Relaxed crystal structures

HfTi7N8 (Fm-3m), relaxed in r2SCAN+rVV10:
{"group": "Fm-3m", "cell": {"a": 8.538}, "sites": [["Hf", "4a", 0, 0, 0], ["Ti", "4b", 0.5, 0.5, 0.5], ["Ti", "24d", 0, 0.25, 0.25], ["N", "8c", 0.25, 0.25, 0.25], ["N", "24e", 0.2541, 0, 0]]}

PaHfTc2 (Fm-3m), relaxed in r2SCAN+rVV10:
{"group": "Fm-3m", "cell": {"a": 6.666}, "sites": [["Pa", "4a", 0, 0, 0], ["Hf", "4b", 0.5, 0.5, 0.5], ["Tc", "8c", 0.25, 0.25, 0.25]]}

Hf6Co16Ge7 (Fm-3m), relaxed in r2SCAN+rVV10:
{"group": "Fm-3m", "cell": {"a": 11.459}, "sites": [["Hf", "24e", 0.2935, 0, 0], ["Co", "32f", 0.1201, 0.1201, 0.1201], ["Co", "32f", 0.3268, 0.3268, 0.3268], ["Ge", "4a", 0, 0, 0], ["Ge", "24d", 0, 0.25, 0.25]]}

Hf6Pd7Al16 (Fm-3m), relaxed in r2SCAN+rVV10:
{"group": "Fm-3m", "cell": {"a": 12.284}, "sites": [["Hf", "24e", 0.3169, 0, 0], ["Pd", "4a", 0, 0, 0], ["Pd", "24d", 0, 0.25, 0.25], ["Al", "32f", 0.1202, 0.1202, 0.1202], ["Al", "32f", 0.3341, 0.3341, 0.3341]]}

Hf6Cu7Zn16 (Fm-3m), relaxed in r2SCAN+rVV10:
{"group": "Fm-3m", "cell": {"a": 11.874}, "sites": [["Hf", "24e", 0.3057, 0, 0], ["Cu", "4a", 0, 0, 0], ["Cu", "24d", 0, 0.25, 0.25], ["Zn", "32f", 0.1197, 0.1197, 0.1197], ["Zn", "32f", 0.3324, 0.3324, 0.3324]]}

Hf2TcPd (Fm-3m), relaxed in r2SCAN+rVV10:
{"group": "Fm-3m", "cell": {"a": 6.525}, "sites": [["Hf", "8c", 0.25, 0.25, 0.25], ["Tc", "4a", 0, 0, 0], ["Pd", "4b", 0.5, 0.5, 0.5]]}

Hf6Co7Al16 (Fm-3m), relaxed in r2SCAN+rVV10:
{"group": "Fm-3m", "cell": {"a": 11.898}, "sites": [["Hf", "24e", 0.3041, 0, 0], ["Co", "4a", 0, 0, 0], ["Co", "24d", 0, 0.25, 0.25], ["Al", "32f", 0.1183, 0.1183, 0.1183], ["Al", "32f", 0.3337, 0.3337, 0.3337]]}

HfZrTc2 (Fm-3m), relaxed in r2SCAN+rVV10:
{"group": "Fm-3m", "cell": {"a": 6.508}, "sites": [["Hf", "4a", 0, 0, 0], ["Zr", "4b", 0.5, 0.5, 0.5], ["Tc", "8c", 0.25, 0.25, 0.25]]}

Hf2RuOs (Fm-3m), relaxed in r2SCAN+rVV10:
{"group": "Fm-3m", "cell": {"a": 6.455}, "sites": [["Hf", "8c", 0.25, 0.25, 0.25], ["Ru", "4a", 0, 0, 0], ["Os", "4b", 0.5, 0.5, 0.5]]}

HfZrOs2 (Fm-3m), relaxed in r2SCAN+rVV10:
{"group": "Fm-3m", "cell": {"a": 6.497}, "sites": [["Hf", "4a", 0, 0, 0], ["Zr", "4b", 0.5, 0.5, 0.5], ["Os", "8c", 0.25, 0.25, 0.25]]}

Hf2OsIr (Fm-3m), relaxed in r2SCAN+rVV10:
{"group": "Fm-3m", "cell": {"a": 6.489}, "sites": [["Hf", "8c", 0.25, 0.25, 0.25], ["Ir", "4a", 0, 0, 0], ["Os", "4b", 0.5, 0.5, 0.5]]}
